Relaxed structures: P42/m PdS(110) on I41/amd HfSiO4(101)

1 cell of PdS(110) on 2 of HfSiO4(101), with [001] along [010]; the film is strained by −0.9% and −2.8% in the plane and +2.1% along its normal. The learned potential PET-MAD placed the film on the substrate, for up to three pairs of terminations. DFT then relaxed up to 6 Å on each side of the interface, with the rest of the substrate held and the rest of the film rigid, and the same atoms of each slab alone.

The interface (20 Hf, 80 O, 40 Pd, 40 S and 20 Si atoms), relaxed in r2SCAN+rVV10:
200
Lattice="-3.8999 5.2712 0 -7.1246 -5.2712 0 0 0 60.48" pbc="T T F"
O -7.156 -3.673 7.209
O -9.506 -0.499 7.208
O -3.993 -0.499 7.208
O -5.543 1.598 7.209
Hf -8.136 -1.942 7.378
Hf -2.623 -1.941 7.378
O -8.148 2.126 7.668
O -2.636 2.126 7.668
Si -10.746 0.205 7.949
Si -5.234 0.205 7.949
O -6.575 -0.786 8.026
O -1.063 -0.786 8.026
Si -4.17 -3.084 9.245
Si -2.558 2.187 9.245
O -8.348 -2.097 9.392
O -2.836 -2.097 9.392
O -6.721 -4.971 9.627
O -5.108 0.3 9.627
O -5.437 -2.504 10.056
O -7.887 0.805 10.056
O -2.375 0.805 10.056
O -3.824 2.768 10.056
Hf -6.819 -0.966 10.343
Hf -1.307 -0.966 10.343
Hf -5.735 -4.242 11.417
Hf -4.123 1.03 11.417
O -7.164 -2.734 11.766
O -8.611 -0.78 11.766
O -3.099 -0.78 11.766
O -5.552 2.537 11.766
O -5.858 -0.256 12.029
O -0.346 -0.256 12.029
O -4.267 -3.157 12.52
Si -8.475 -2.192 12.539
Si -2.963 -2.192 12.539
O -2.654 2.115 12.52
Si -5.719 -0.153 13.642
Si -0.207 -0.153 13.642
O -6.027 -4.459 13.662
O -4.415 0.812 13.662
O -8.336 -2.089 14.152
O -2.823 -2.089 14.152
O -5.58 -1.559 14.439
O -7.023 0.392 14.439
O -1.51 0.392 14.439
O -3.967 3.712 14.439
Hf -4.575 -3.385 14.745
Hf -2.963 1.886 14.745
Hf -7.331 -1.346 15.848
Hf -1.819 -1.346 15.848
O -6.327 -3.171 16.154
O -8.783 0.149 16.154
O -3.271 0.149 16.154
O -4.714 2.1 16.154
O -3.571 -2.642 16.441
O -1.958 2.629 16.441
O -5.879 -0.271 16.931
O -0.367 -0.271 16.931
Si -6.187 -4.578 16.951
Si -4.575 0.693 16.951
Si -8.944 -2.539 18.054
Si -3.431 -2.539 18.054
O -7.64 -1.574 18.073
O -2.127 -1.574 18.073
O -6.048 -4.475 18.564
O -4.436 0.796 18.564
O -4.735 -1.994 18.85
O -7.192 1.326 18.85
O -1.68 1.326 18.85
O -3.123 3.277 18.85
Hf -6.187 -0.5 19.156
Hf -0.675 -0.5 19.156
Hf -5.044 -3.732 20.259
Hf -3.431 1.54 20.259
O -6.496 -2.237 20.565
O -7.939 -0.286 20.565
O -2.427 -0.286 20.565
O -4.883 3.034 20.565
O -6.795 -5.027 20.852
O -5.183 0.244 20.852
O -3.592 -2.657 21.343
O -1.979 2.614 21.343
Si -7.8 -1.692 21.362
Si -2.288 -1.692 21.362
Si -6.656 -4.925 22.465
O -5.352 -3.96 22.485
Si -5.044 0.347 22.465
O -3.74 1.311 22.485
O -7.68 -1.6 22.988
O -2.164 -1.597 22.983
O -4.909 -1.066 23.239
O -6.356 0.892 23.239
O -0.846 0.886 23.248
O -3.304 4.204 23.246
Hf -3.894 -2.878 23.575
Hf -2.287 2.391 23.594
Hf -6.691 -0.867 24.663
Hf -1.198 -0.879 24.653
O -5.666 -2.668 24.913
O -8.105 0.649 24.925
O -2.587 0.655 24.97
O -4.046 2.614 24.962
O -8.463 -2.159 25.401
O -2.916 -2.131 25.378
O -10.708 0.232 25.629
O -5.19 0.244 25.626
Si -5.479 -4.046 25.717
Si -3.87 1.226 25.776
O -6.943 -1.063 26.912
Si -2.778 -2.034 27.04
O -1.435 -1.05 27.012
Si -8.279 -2.038 27.054
O -5.396 -3.964 27.294
O -3.794 1.296 27.363
Hf -7.017 -5.154 27.656
Hf -5.426 0.089 27.703
O -7.976 -3.416 27.846
O -4.018 -1.34 27.801
O -6.398 1.839 27.781
O -9.493 -1.318 27.87
S -4.73 -3.323 29.938
S -6.618 -0.557 30.015
Pd -9.008 -0.316 30.232
Pd -6.646 -2.657 31.054
Pd -6.904 1.343 31.359
S -6.79 -4.884 31.689
S -8.828 -2.11 31.766
Pd -1.578 -0.777 32.364
Pd -3.396 1.731 32.404
S -3.268 -2.204 32.859
S -5.308 0.593 32.878
Pd -9.034 -0.276 33.255
Pd -5.357 -1.597 33.603
S -5.607 -3.709 34.632
Pd -7.894 -3.489 34.606
S -7.434 -1.239 34.647
S -1.271 -0.451 34.625
Pd -6.296 1.79 34.618
S -3.051 1.963 34.653
Pd -3.329 -0.102 35.69
Pd -3.605 3.777 35.959
S -3.296 -2.3 36.413
S -5.427 0.582 36.414
Pd -5.192 -3.53 36.952
Pd -7.154 -0.875 36.951
S -6.92 -4.987 37.485
S -9.049 -2.108 37.483
Pd -5.518 2.361 37.943
Pd -1.867 0.979 38.25
S -4.868 -3.131 39.248
S -6.683 -0.676 39.245
S -2.105 -1.093 39.315
Pd -9.902 -0.885 39.278
Pd -4.393 -0.883 39.28
S -3.916 1.364 39.313
Pd -6.919 -2.747 40.311
Pd -7.168 1.141 40.617
S -6.859 -4.936 41.071
S -8.99 -2.053 41.071
Pd -1.629 -0.895 41.61
Pd -3.592 1.76 41.609
S -3.358 -2.352 42.143
S -5.487 0.527 42.14
Pd -9.08 -0.274 42.6
Pd -5.43 -1.657 42.907
Pd -7.955 -3.519 43.937
S -1.306 -0.495 43.905
Pd -6.34 1.751 43.935
S -3.12 1.959 43.903
S -5.667 -3.729 43.972
S -7.479 -1.271 43.971
Pd -3.356 -0.112 44.969
Pd -3.605 3.777 45.274
S -3.296 -2.3 45.728
S -5.427 0.582 45.728
Pd -5.192 -3.53 46.267
Pd -7.154 -0.875 46.266
S -6.92 -4.987 46.8
S -9.049 -2.108 46.798
Pd -5.518 2.361 47.258
Pd -1.867 0.979 47.565
S -4.863 -3.173 48.585
S -2.163 -1.117 48.575
Pd -9.936 -0.914 48.585
Pd -4.434 -0.915 48.604
S -6.719 -0.665 48.583
S -3.959 1.318 48.575
Pd -6.967 -2.788 49.523
Pd -7.205 1.11 50.055
S -7.03 -4.962 50.393
S -9.062 -2.218 50.398
Pd -1.828 -0.882 50.834
Pd -3.634 1.558 50.836
S -3.406 -2.352 51.562
S -5.504 0.481 51.554
Pd -9.189 -0.357 51.849
Pd -7.756 -3.378 52.149
Pd -5.528 -1.729 52.203
S -5.812 -3.866 53.261
S -7.657 -1.378 53.26

The strained slab of P42/m PdS(110) alone (40 Pd and 40 S atoms), relaxed in r2SCAN+rVV10:
80
Lattice="-3.8999 5.2712 0 -7.1246 -5.2712 0 0 0 38.4" pbc="T T F"
S -4.838 -3.279 7.505
S -6.853 -0.555 7.506
Pd -9.118 -0.26 7.973
Pd -6.75 -2.586 8.69
Pd -6.963 1.335 8.912
S -6.87 -4.804 9.436
S -8.906 -2.053 9.435
Pd -1.638 -0.731 10.038
Pd -3.482 1.76 10.037
S -3.313 -2.215 10.463
S -5.391 0.593 10.464
Pd -9.095 -0.243 10.954
Pd -5.402 -1.589 11.225
Pd -6.349 1.791 12.237
S -5.657 -3.674 12.297
Pd -7.945 -3.47 12.271
S -7.47 -1.223 12.296
S -1.325 -0.434 12.287
S -3.106 1.973 12.285
Pd -3.382 -0.092 13.33
Pd -3.646 3.789 13.6
S -3.338 -2.288 14.054
S -5.468 0.594 14.054
Pd -5.233 -3.519 14.593
Pd -7.195 -0.863 14.592
S -6.961 -4.976 15.126
S -9.09 -2.097 15.123
Pd -5.559 2.373 15.583
Pd -1.909 0.991 15.89
S -4.91 -3.119 16.889
Pd -9.944 -0.873 16.919
Pd -4.434 -0.872 16.921
S -6.724 -0.665 16.886
S -2.146 -1.081 16.955
S -3.958 1.376 16.954
Pd -6.96 -2.736 17.952
Pd -7.209 1.153 18.257
S -6.9 -4.924 18.712
S -9.031 -2.042 18.712
Pd -3.633 1.772 19.249
Pd -1.67 -0.883 19.251
S -3.399 -2.34 19.783
S -5.528 0.539 19.781
Pd -9.121 -0.263 20.241
Pd -5.471 -1.645 20.548
S -1.347 -0.484 21.546
S -3.162 1.971 21.544
S -5.708 -3.717 21.613
Pd -7.996 -3.507 21.578
S -7.52 -1.259 21.612
Pd -6.381 1.762 21.576
Pd -3.397 -0.1 22.61
Pd -3.646 3.789 22.915
S -3.338 -2.288 23.369
S -5.468 0.594 23.369
Pd -5.233 -3.519 23.908
Pd -7.195 -0.863 23.907
S -6.961 -4.976 24.441
S -9.09 -2.097 24.438
Pd -5.559 2.373 24.898
Pd -1.909 0.991 25.205
S -4.904 -3.161 26.225
S -2.204 -1.105 26.216
Pd -9.977 -0.902 26.225
Pd -4.476 -0.904 26.245
S -6.76 -0.653 26.224
S -4 1.329 26.216
Pd -7.008 -2.777 27.163
Pd -7.246 1.122 27.695
S -7.071 -4.95 28.034
S -9.103 -2.206 28.038
Pd -1.869 -0.871 28.475
Pd -3.675 1.57 28.477
S -3.447 -2.34 29.203
S -5.545 0.493 29.195
Pd -9.23 -0.345 29.49
Pd -7.797 -3.367 29.789
Pd -5.569 -1.717 29.844
S -5.853 -3.855 30.901
S -7.698 -1.367 30.901
